Relaxed structures from a DFT study of an O vacancy near the interface of amorphous HfO2 on amorphous In3GaZn2O8

They can include metastable forms and reference structures, such as a clean host or a free molecule. Learned potentials proposed many of the starting structures, and made any amorphous part.

A reaction's end (Ga10HHf40In30O159Zn20, charge +1), relaxed in HSE06:
260
Lattice="11 0 0 0 11 0 0 0 26.6804" pbc="T T T"
In 1.72 9.264 0.255
O 4.224 5.721 0.4
O 5.084 10.962 0.509
Ga 0.746 4.053 0.694
O 3.437 8.238 0.76
In 9.595 1.803 0.945
O 10.494 5.401 0.893
Zn 5.079 1.804 1.124
O 0.363 7.822 1.104
O 7.008 5.291 1.425
Zn 6.92 7.371 1.406
O 7.449 9.64 1.471
O 8.861 7.32 1.57
H 1.79 5.178 1.777
In 9.618 9.376 1.781
In 4.873 9.447 1.925
O 0.717 10.212 1.918
In 1.88 0.947 2.023
O 0.669 2.69 1.962
In 3.7 6.459 2.207
Zn 7.234 0.373 2.322
In 8.867 5.242 2.349
Ga 0.677 6.425 2.281
Zn 5.897 4.073 2.353
O 9.261 0.392 2.473
O 3.611 2.034 2.507
O 6.469 2.245 2.504
O 9.181 3.19 2.743
O 5.401 7.559 2.781
O 3.124 10.297 2.926
O 2.074 7.205 3.239
O 4.612 4.922 3.491
O 5.806 10.614 3.528
O 10.527 5.892 3.605
In 1.529 9.144 3.659
Zn 3.375 3.393 3.832
Zn 4.219 0.627 3.892
O 10.27 9.069 3.866
Zn 7.78 2.434 3.961
In 0.042 3.419 3.989
O 0.702 1.308 4.279
O 7.938 5.632 4.255
In 9.977 0.117 4.502
O 1.899 4.086 4.741
In 5.819 6.573 4.686
In 9.268 7.361 4.668
O 8.033 0.666 4.931
O 7.312 8.088 4.883
In 6.67 9.926 5.331
O 3.491 1.469 5.436
O 9.853 3.689 5.637
O 3.862 6.964 5.639
O 7.102 3.099 5.673
O 1.835 9.274 5.696
Ga 8.134 4.646 5.862
In 1.521 1.139 6.247
In 2.618 5.352 6.246
O 4.713 9.809 6.226
O 6.35 5.512 6.367
O 10.662 0.034 6.507
O 9.926 7.91 6.539
Ga 3.368 8.528 6.49
Ga 4.266 0.497 6.87
In 7.643 1.43 6.946
Zn 5.547 3.63 6.904
Zn 0.332 9.168 6.97
O 7.428 10.375 7.212
O 5.582 1.617 7.395
O 8.845 5.312 7.448
O 3.855 4.306 7.482
O 1.03 5.544 7.491
In 10.598 3.985 7.679
O 2.739 0.294 7.828
O 0.865 2.263 7.911
Ga 9.163 7.051 7.938
O 9.094 2.312 8.061
Zn 6.387 6.068 8.188
O 2.838 8.14 8.213
In 10.312 0.576 8.569
O 7.552 7.569 8.726
O 6.351 4.096 8.816
O 0.496 9.774 8.848
Zn 1.484 6.748 8.996
In 7.042 9.675 9.101
O 10.414 7.028 9.291
Zn 5.432 1.334 9.423
Zn 2.116 1.973 9.376
In 4.315 4.484 9.548
In 2.646 9.806 9.505
O 5.006 10.405 9.563
O 7.303 1.244 9.716
In 8.037 3.358 9.748
O 9.056 10.047 9.729
O 10.045 4.239 9.79
O 5.28 6.432 9.833
O 3.99 2.471 9.873
O 2.671 5.669 10.249
Ga 10.515 8.808 10.258
O 10.437 1.208 10.515
O 2.32 0.463 10.709
O 1.329 8.041 10.7
Ga 9.803 5.91 10.78
In 7.014 7.06 10.999
In 3.789 7.188 11.147
O 6.638 9.079 11.147
O 1.654 2.974 11.184
O 8.016 5.271 11.162
In 8.538 0.587 11.253
O 9.164 7.67 11.327
O 3.569 9.157 11.528
Ga 5.16 10.137 11.537
In 10.614 3.035 11.591
Zn 0.774 0.389 11.846
O 8.517 2.709 11.761
In 3.568 1.93 11.919
O 4.048 4.076 12.103
In 2.036 4.793 12.109
O 10.813 9.691 12.081
O 5.424 0.89 12.212
O 10.877 5.235 12.167
O 5.417 6.755 12.55
In 1.324 8.321 12.782
Zn 8.043 4.213 12.902
O 8.065 10.702 13.022
In 9.129 8.802 13.087
O 10.829 1.52 13.154
O 2.611 6.605 13.163
Ga 4.977 5.102 13.273
O 2.61 1.008 13.546
O 5.204 9.866 13.669
O 6.39 4.094 13.799
O 10.703 7.49 13.856
O 1.236 3.942 13.95
Zn 5.876 8.061 13.988
O 7.736 7.755 14.103
Hf 6.364 0.423 14.213
Zn 3.372 10.376 14.333
O 9.19 4.603 14.417
Hf 10.966 5.581 14.376
Zn 9.79 0.748 14.701
Hf 1.194 2.04 14.684
O 2.233 8.772 14.657
O 4.318 5.31 15.007
O 5.206 1.928 15.095
O 8.077 0.46 15.388
Hf 3.134 7.005 15.351
O 0.494 10.967 15.397
Zn 8.282 6.726 15.578
O 10.447 2.46 15.659
O 4.891 7.988 15.676
Hf 5.82 3.902 15.772
O 1.48 5.928 15.827
O 2.461 2.385 16.236
O 5.87 10.775 16.193
O 10 5.956 16.259
O 3.121 10.726 16.291
O 7.48 2.811 16.389
Hf 9.248 3.872 16.44
O 6.95 5.452 16.392
Hf 1.37 9.749 16.675
Hf 4.341 1.222 16.849
O 7.631 7.94 17.077
Hf 5.804 8.942 17.21
Hf 7.776 0.922 17.317
O 4.67 3.395 17.346
O 2.49 7.839 17.281
O 10.792 8.298 17.386
O 0.127 4.122 17.609
Hf 0.634 6.424 17.648
O 9.46 10.692 17.674
Hf 2.003 3.32 17.918
O 9.242 2.087 18.245
O 8.622 4.662 18.227
O 5.937 1.276 18.334
Hf 9.035 8.817 18.347
Hf 7.068 6.029 18.357
O 5.296 7.397 18.437
O 4.486 9.901 18.541
O 7.213 10.029 18.533
O 1.285 10.683 18.479
O 3.357 1.899 18.688
O 2.169 5.187 18.723
O 0.891 2.143 19.136
Hf 10.478 0.575 19.23
O 5.969 4.82 19.349
Hf 5.233 3.003 19.445
Hf 10.035 3.687 19.439
Hf 3.6 8.152 19.383
O 10.671 5.886 19.518
O 8.333 7.2 19.513
O 1.485 7.73 19.758
O 10.011 9.498 20.004
Hf 5.887 10.702 20.038
Hf 2.491 0.68 20.091
O 6.812 2.449 20.521
Hf 1.509 5.791 20.638
O 4.505 1.036 20.742
O 9.823 1.947 20.705
O 3.605 6.58 20.672
O 8.706 4.511 20.75
O 2.707 9.715 20.75
O 5.064 9.037 20.926
O 0.631 0.196 21.01
O 0.471 3.998 21.049
Hf 9.279 6.356 21.148
O 4.286 3.688 21.158
Hf 0.696 9.083 21.194
O 7.309 10.648 21.399
O 2.292 1.929 21.728
O 0.086 6.986 21.895
Hf 7.46 3.504 22
Hf 0.311 2.154 22.072
O 8.014 7.609 22.126
Hf 4.361 5.487 22.226
O 6.373 5.214 22.413
O 2.236 5.632 22.542
Hf 3.896 9.128 22.6
Hf 4.139 2.15 22.654
Hf 8.187 9.527 22.675
O 1.957 8.552 22.828
O 10.207 9.404 22.806
O 4.162 0.027 23.141
O 8.805 5.364 23.102
O 6.178 2.366 23.269
O 8.879 2.619 23.266
O 4.802 7.362 23.302
O 4.018 4.045 23.642
O 0.604 0.672 23.74
O 0.412 3.237 23.835
Hf 7.191 6.604 23.807
Hf 1.329 6.864 23.819
O 8.607 10.919 24.249
O 7.234 8.666 24.279
Hf 9.698 4.2 24.515
O 3.211 1.848 24.598
Hf 7.526 1.694 24.66
Hf 10.499 10.248 24.686
O 6.118 0.203 24.926
O 10.89 5.915 24.896
O 3.72 9.191 24.888
O 5.697 5.788 25.069
O 2.78 6.296 25.057
O 0.574 8.512 25.244
Hf 4.117 0.114 25.267
Hf 1.172 1.883 25.27
O 8.038 3.496 25.485
O 8.351 6.292 25.497
Hf 3.851 4.306 25.614
Hf 4.428 7.378 25.64
Hf 7.258 9.899 26.083
O 10.852 0.557 26.213
O 10.561 3.092 26.217
O 9.271 9.152 26.203
O 2.136 3.544 26.309
Zn 6.774 4.679 26.295
Hf 9.981 7.133 26.323
O 2.392 0.317 26.546
O 5.253 3.182 26.478
O 7.928 0.95 26.623
O 6.001 8.296 26.6

A reaction's end (Ga10HHf40In30O159Zn20, charge +1), relaxed in HSE06:
260
Lattice="11 0 0 0 11 0 0 0 26.6804" pbc="T T T"
In 1.71 9.117 0.206
O 9.986 5.208 0.51
O 5.098 10.801 0.499
Ga 0.646 4.157 0.737
O 3.437 7.986 0.735
In 9.551 1.783 0.943
O 0.39 7.576 1.007
O 4.027 4.541 1.089
Zn 5.035 1.648 1.207
H 3.391 3.908 1.455
O 6.896 5.323 1.515
Zn 6.919 7.427 1.491
O 7.38 9.566 1.474
O 8.847 7.33 1.594
In 9.572 9.358 1.742
O 0.681 10.056 1.832
O 0.56 2.588 1.87
In 4.814 9.333 1.914
In 1.791 0.869 1.966
Ga 0.811 6.165 2.201
Zn 7.19 0.322 2.283
In 8.828 5.207 2.31
In 3.702 6.293 2.299
Zn 5.783 4.051 2.39
O 9.218 0.346 2.457
O 3.526 1.974 2.511
O 6.41 2.226 2.478
O 9.13 3.153 2.757
O 5.337 7.468 2.795
O 3.053 10.185 2.873
O 2.067 7.077 3.255
O 10.507 5.852 3.508
O 5.752 10.56 3.495
In 1.462 9.014 3.624
O 4.626 4.848 3.745
Zn 4.122 0.488 3.871
Zn 7.728 2.409 3.94
In 0.036 3.425 3.923
O 10.253 9.058 3.852
Zn 3.448 3.199 4.07
O 0.69 1.274 4.243
O 7.949 5.605 4.266
In 9.953 0.103 4.48
In 9.27 7.326 4.612
In 5.832 6.517 4.727
O 1.887 4.012 4.771
O 7.3 8.069 4.832
O 7.998 0.637 4.913
In 6.652 9.901 5.301
O 3.493 1.491 5.38
O 9.895 3.681 5.63
O 7.122 3.086 5.673
O 3.877 6.967 5.663
O 1.81 9.229 5.66
Ga 8.181 4.618 5.859
In 1.488 1.163 6.218
In 2.632 5.342 6.211
O 4.676 9.84 6.169
O 6.4 5.5 6.412
O 10.642 0.04 6.493
O 9.914 7.894 6.5
Ga 3.353 8.536 6.473
Ga 4.264 0.521 6.844
In 7.645 1.409 6.932
Zn 5.578 3.651 6.904
Zn 0.31 9.168 6.938
O 7.389 10.357 7.197
O 5.58 1.626 7.383
O 3.865 4.296 7.468
O 8.874 5.294 7.459
O 1.063 5.553 7.488
In 10.63 3.995 7.663
O 2.729 0.313 7.781
O 0.869 2.263 7.912
Ga 9.18 7.045 7.919
O 9.095 2.305 8.051
Zn 6.423 6.067 8.217
O 2.861 8.162 8.213
In 10.323 0.581 8.561
O 7.582 7.573 8.736
O 6.359 4.089 8.835
O 0.504 9.778 8.823
Zn 1.511 6.766 8.982
In 7.049 9.681 9.097
O 10.431 7.037 9.278
Zn 5.433 1.34 9.408
Zn 2.128 1.988 9.372
In 4.322 4.493 9.53
In 2.656 9.825 9.488
O 4.988 10.412 9.565
O 7.303 1.229 9.702
In 8.061 3.357 9.728
O 9.07 10.053 9.723
O 10.072 4.241 9.785
O 5.307 6.436 9.849
O 3.997 2.482 9.875
Ga 10.534 8.815 10.247
O 2.695 5.69 10.252
O 10.449 1.216 10.511
O 2.333 0.473 10.703
O 1.342 8.059 10.694
Ga 9.831 5.922 10.766
In 7.045 7.078 11.009
In 3.823 7.207 11.144
O 6.64 9.093 11.135
In 8.545 0.592 11.239
O 1.675 2.984 11.192
O 8.047 5.287 11.155
O 9.191 7.685 11.328
Ga 5.163 10.149 11.539
In 10.632 3.048 11.577
O 3.571 9.167 11.557
O 8.533 2.715 11.746
Zn 0.785 0.407 11.836
In 3.589 1.94 11.923
O 4.066 4.088 12.113
In 2.06 4.812 12.106
O 10.838 9.711 12.084
O 5.439 0.894 12.219
O 10.907 5.253 12.161
O 5.447 6.783 12.565
In 1.368 8.357 12.777
Zn 8.079 4.23 12.886
O 8.077 10.712 13.009
In 9.161 8.82 13.087
O 10.866 1.548 13.157
O 2.64 6.63 13.177
Ga 5.011 5.119 13.262
O 2.652 1.031 13.575
O 5.226 9.874 13.687
O 6.427 4.115 13.787
O 10.741 7.521 13.852
O 1.272 3.976 13.962
Zn 5.898 8.073 14.037
O 7.764 7.782 14.112
Hf 6.396 0.417 14.216
O 9.23 4.622 14.399
Hf 0 5.613 14.367
Zn 3.407 10.396 14.375
Zn 9.826 0.779 14.696
Hf 1.229 2.074 14.688
O 2.257 8.797 14.685
O 4.363 5.331 15.003
O 5.241 1.943 15.085
Hf 3.182 7.017 15.34
O 0.547 0.016 15.405
O 8.124 0.425 15.384
Zn 8.302 6.763 15.59
O 10.471 2.477 15.669
O 4.913 8.023 15.727
Hf 5.87 3.913 15.754
O 1.511 5.973 15.833
O 5.895 10.787 16.215
O 2.493 2.414 16.252
O 10.02 5.972 16.251
O 7.527 2.804 16.354
Hf 9.266 3.899 16.42
O 7.007 5.447 16.388
O 3.178 10.72 16.358
Hf 1.377 9.771 16.673
Hf 4.382 1.259 16.837
O 7.647 7.945 17.106
Hf 7.836 0.914 17.308
O 2.541 7.854 17.319
Hf 5.848 8.979 17.302
O 4.733 3.426 17.351
O 10.832 8.293 17.354
O 0.143 4.142 17.607
Hf 0.623 6.401 17.649
O 9.546 10.69 17.67
Hf 2.003 3.312 17.947
O 8.65 4.658 18.219
O 5.983 1.311 18.315
O 9.232 2.061 18.306
Hf 7.095 6.029 18.365
O 5.301 7.348 18.425
Hf 9.089 8.824 18.351
O 7.279 10.072 18.526
O 1.378 10.639 18.504
O 3.392 1.901 18.687
O 2.183 5.211 18.73
O 4.62 9.825 18.778
O 0.877 2.11 19.087
Hf 3.504 8.1 19.222
Hf 10.501 0.54 19.296
Hf 5.241 3.015 19.428
Hf 10.051 3.673 19.447
O 6.068 4.793 19.427
O 10.669 5.885 19.526
O 8.348 7.194 19.516
O 1.467 7.74 19.775
O 10.135 9.44 19.953
Hf 2.591 0.587 20.07
Hf 6.193 10.983 20.163
O 6.777 2.309 20.551
Hf 1.504 5.804 20.655
O 3.67 6.68 20.655
O 4.537 1.074 20.765
O 9.898 1.957 20.75
O 8.7 4.471 20.751
O 2.952 9.63 20.793
O 0.739 0.132 21.01
O 0.514 4.019 21.021
O 4.251 3.745 21.091
O 7.933 10.895 21.065
Hf 9.295 6.336 21.16
Hf 0.724 9.06 21.265
O 2.297 1.949 21.615
O 5.778 9.597 21.673
O 0.094 6.993 21.899
Hf 7.441 3.482 22.017
Hf 0.367 2.157 22.086
O 8.026 7.649 22.089
Hf 4.343 5.507 22.174
O 6.332 5.177 22.489
O 2.269 5.701 22.549
Hf 4.074 2.204 22.6
Hf 8.005 9.653 22.564
Hf 4.024 9.269 22.693
O 10.085 9.404 22.759
O 2.015 8.569 22.863
O 8.779 5.388 23.067
O 3.967 0.175 23.205
O 6.093 2.344 23.227
O 8.723 2.674 23.366
O 4.901 7.289 23.383
O 3.983 4.075 23.581
O 0.5 0.696 23.708
Hf 7.186 6.706 23.66
O 0.295 3.27 23.808
Hf 1.31 6.91 23.86
O 7.162 8.685 24.246
O 8.5 10.967 24.18
O 3.029 2.008 24.532
Hf 9.605 4.225 24.61
Hf 10.372 10.249 24.637
Hf 7.366 1.725 24.742
O 10.78 5.98 24.809
O 6.07 0.122 24.852
O 3.841 9.29 24.86
O 2.68 6.415 25.201
O 0.524 8.547 25.203
Hf 4.105 0.349 25.312
Hf 1.024 1.9 25.277
O 8.159 6.341 25.416
Hf 3.842 3.929 25.544
O 5.248 5.532 25.546
Hf 4.386 7.426 25.518
O 7.88 3.537 25.562
O 5.01 2.38 26.088
Hf 7.147 9.845 26.06
O 10.783 0.5 26.2
O 10.476 3.014 26.166
O 9.182 9.132 26.176
O 1.993 3.562 26.273
Zn 6.94 5 26.314
Hf 9.909 7.102 26.319
O 2.371 0.272 26.542
O 7.848 0.901 26.648
O 5.978 8.156 26.584
